Relaxed structures from a DFT study of gaseous Si(vinyl); name: vinylsilicon

They can include metastable forms and fragments. An ion may have rearranged or come apart. Learned potentials proposed many of the starting structures.

The neutral form of Si(vinyl) (2 C, 3 H and 1 Si atoms, doublet), relaxed in ωB97X-D3(BJ):
6
pbc="F F F"
Si 1.206 0.03 -1.839
C -0.683 -0.09 0.317
C 0.58 0.091 -0.122
H -1.503 -0.306 -0.363
H -0.941 -0.029 1.37
H 1.341 0.304 0.637

The cation of Si(vinyl) (2 C, 3 H and 1 Si atoms, charge +1, singlet), relaxed in ωB97X-D3(BJ):
6
pbc="F F F"
Si 0.523 -0.085 -1.692
C -0.528 -0.068 0.241
C 0.787 0.146 0.058
H -1.214 -0.282 -0.62
H -1.077 -0.067 1.18
H 1.509 0.356 0.833

The anion of Si(vinyl) (2 C, 3 H and 1 Si atoms, charge -1, triplet), relaxed in ωB97X-D3(BJ):
6
pbc="F F F"
Si 1.206 -0.009 -1.905
C -0.679 -0.077 0.333
C 0.584 0.085 -0.124
H -1.5 -0.29 -0.351
H -0.939 -0.004 1.391
H 1.328 0.295 0.655
